Relaxed surfaces of TaPt9In2 (P-3m1)

Miller indices refer to the conventional cell with roughly a = 5.7 Å, c = 6.9 Å. A slab's termination, or an adsorbate's site, needn't be the most stable one. Unless it was free, the lattice is the bulk crystal's, which may come from another functional.

A (0001) slab (4 In, 18 Pt and 2 Ta atoms), relaxed in r2SCAN:
24
Lattice="5.6609 0 0 -2.8304 4.9025 0 0 0 26.4651" pbc="T T F"
In 2.83 1.634 7.189
Pt 0 1.598 7.591
Pt -1.447 4.104 7.591
Pt 1.447 4.104 7.591
Ta 0 0 9.735
Pt 2.83 0.015 9.805
Pt 1.428 2.444 9.805
Pt 4.232 2.444 9.805
Pt 1.389 0.802 12.043
Pt 4.272 0.802 12.043
Pt 2.83 3.299 12.043
In 0 3.268 12.102
Pt 0 1.604 14.422
In 2.83 1.634 14.363
Pt -1.442 4.101 14.422
Pt 1.442 4.101 14.422
Ta 0 0 16.73
Pt -1.402 2.459 16.66
Pt 1.402 2.459 16.66
Pt 0 4.887 16.66
Pt 1.384 0.799 18.874
Pt 4.277 0.799 18.874
Pt 2.83 3.305 18.874
In 0 3.268 19.276

A (0001) slab with H added as an adsorbate (1 H, 4 In, 18 Pt and 2 Ta atoms), relaxed in r2SCAN with the first 16 atoms held:
25
Lattice="5.6609 0 0 -2.8304 4.9025 0 0 0 26.4651" pbc="T T F"
In 2.83 1.634 5.939
Pt 0 1.598 6.341
Pt -1.447 4.104 6.341
Pt 1.447 4.104 6.341
Ta 0 0 8.485
Pt 2.83 0.015 8.555
Pt 1.428 2.444 8.555
Pt 4.232 2.444 8.555
Pt 1.389 0.802 10.793
Pt 4.272 0.802 10.793
Pt 2.83 3.299 10.793
In 0 3.268 10.852
In 2.83 1.634 13.113
Pt 0 1.604 13.172
Pt -1.442 4.101 13.172
Pt 1.442 4.101 13.172
Pt -1.408 2.455 15.418
Pt 1.406 2.455 15.419
Pt -0.001 4.892 15.419
Ta 2.828 4.901 15.438
Pt 1.384 0.799 17.658
Pt 4.271 0.799 17.657
Pt 2.827 3.3 17.657
In -0.003 3.267 17.923
H 0.008 0.005 18.654

A (0001) slab with H added as an adsorbate (1 H, 4 In, 18 Pt and 2 Ta atoms), relaxed in r2SCAN with the first 16 atoms held:
25
Lattice="5.6609 0 0 -2.8304 4.9025 0 0 0 26.4651" pbc="T T F"
In 2.83 1.634 5.939
Pt 0 1.598 6.341
Pt -1.447 4.104 6.341
Pt 1.447 4.104 6.341
Ta 0 0 8.485
Pt 2.83 0.015 8.555
Pt 1.428 2.444 8.555
Pt 4.232 2.444 8.555
Pt 1.389 0.802 10.793
Pt 4.272 0.802 10.793
Pt 2.83 3.299 10.793
In 0 3.268 10.852
In 2.83 1.634 13.113
Pt 0 1.604 13.172
Pt -1.442 4.101 13.172
Pt 1.442 4.101 13.172
Pt -1.377 2.425 15.432
Pt 1.419 2.449 15.404
Ta -2.813 4.892 15.443
Pt 0.042 4.882 15.432
Pt 1.362 0.802 17.605
Pt 2.816 3.322 17.605
Pt 4.214 0.835 17.727
In -0.017 3.278 17.936
H 4.55 0.642 19.258

A (0001) slab with S added as an adsorbate (4 In, 18 Pt, 1 S and 2 Ta atoms), relaxed in r2SCAN with the first 16 atoms held:
25
Lattice="5.6609 0 0 -2.8304 4.9025 0 0 0 26.4651" pbc="T T F"
In 2.83 1.634 5.939
Pt 0 1.598 6.341
Pt -1.447 4.104 6.341
Pt 1.447 4.104 6.341
Ta 0 0 8.485
Pt 2.83 0.015 8.555
Pt 1.428 2.444 8.555
Pt 4.232 2.444 8.555
Pt 1.389 0.802 10.793
Pt 4.272 0.802 10.793
Pt 2.83 3.299 10.793
In 0 3.268 10.852
In 2.83 1.634 13.113
Pt 0 1.604 13.172
Pt -1.442 4.101 13.172
Pt 1.442 4.101 13.172
Pt 2.831 0 15.427
Pt -1.414 2.451 15.427
Pt 1.416 2.451 15.427
Ta -2.829 4.902 15.383
Pt 1.401 0.808 17.697
Pt 4.263 0.807 17.697
Pt 2.831 3.285 17.697
In 0.001 3.268 17.817
S -2.829 4.901 19.402

A (0001) slab with S added as an adsorbate (4 In, 18 Pt, 1 S and 2 Ta atoms), relaxed in r2SCAN with the first 16 atoms held:
25
Lattice="5.6609 0 0 -2.8304 4.9025 0 0 0 26.4651" pbc="T T F"
In 2.83 1.634 5.939
Pt 0 1.598 6.341
Pt -1.447 4.104 6.341
Pt 1.447 4.104 6.341
Ta 0 0 8.485
Pt 2.83 0.015 8.555
Pt 1.428 2.444 8.555
Pt 4.232 2.444 8.555
Pt 1.389 0.802 10.793
Pt 4.272 0.802 10.793
Pt 2.83 3.299 10.793
In 0 3.268 10.852
In 2.83 1.634 13.113
Pt 0 1.604 13.172
Pt -1.442 4.101 13.172
Pt 1.442 4.101 13.172
Ta 5.634 0.016 15.433
Pt -1.418 2.484 15.408
Pt -0.03 4.889 15.408
Pt 1.38 2.472 15.462
Pt 4.242 0.82 17.569
Pt 1.381 0.832 17.651
Pt 2.802 3.291 17.651
In 0.143 3.187 18.194
S -1.719 4.262 19.486

A (0001) slab (4 In, 18 Pt and 2 Ta atoms), relaxed in HSE06+D4 with the first 16 atoms held:
24
Lattice="5.6609 0 0 -2.8304 4.9025 0 0 0 26.4651" pbc="T T F"
In 2.83 1.634 5.939
Pt 0 1.598 6.341
Pt -1.447 4.104 6.341
Pt 1.447 4.104 6.341
Ta 0 0 8.485
Pt 2.83 0.015 8.555
Pt 1.428 2.444 8.555
Pt 4.232 2.444 8.555
Pt 1.389 0.802 10.793
Pt 4.272 0.802 10.793
Pt 2.83 3.299 10.793
In 0 3.268 10.852
In 2.83 1.634 13.113
Pt 0 1.604 13.172
Pt -1.442 4.101 13.172
Pt 1.442 4.101 13.172
Ta 0 0 15.425
Pt -1.403 2.458 15.376
Pt 1.403 2.458 15.376
Pt 0 4.889 15.376
Pt 1.38 0.797 17.567
Pt 4.281 0.797 17.567
Pt 2.83 3.309 17.567
In 0 3.268 17.881

A (0001) slab with S added as an adsorbate (4 In, 18 Pt, 1 S and 2 Ta atoms), relaxed in HSE06+D4 with the first 16 atoms held:
25
Lattice="5.6609 0 0 -2.8304 4.9025 0 0 0 26.4651" pbc="T T F"
In 2.83 1.634 5.939
Pt 0 1.598 6.341
Pt -1.447 4.104 6.341
Pt 1.447 4.104 6.341
Ta 0 0 8.485
Pt 2.83 0.015 8.555
Pt 1.428 2.444 8.555
Pt 4.232 2.444 8.555
Pt 1.389 0.802 10.793
Pt 4.272 0.802 10.793
Pt 2.83 3.299 10.793
In 0 3.268 10.852
In 2.83 1.634 13.113
Pt 0 1.604 13.172
Pt -1.442 4.101 13.172
Pt 1.442 4.101 13.172
Ta 0 0 15.326
Pt 2.831 0.001 15.39
Pt 1.417 2.45 15.39
Pt 4.245 2.45 15.39
Pt 1.394 0.805 17.631
Pt 4.267 0.805 17.631
Pt 2.831 3.293 17.631
In 0 3.268 17.735
S 0 0 19.306
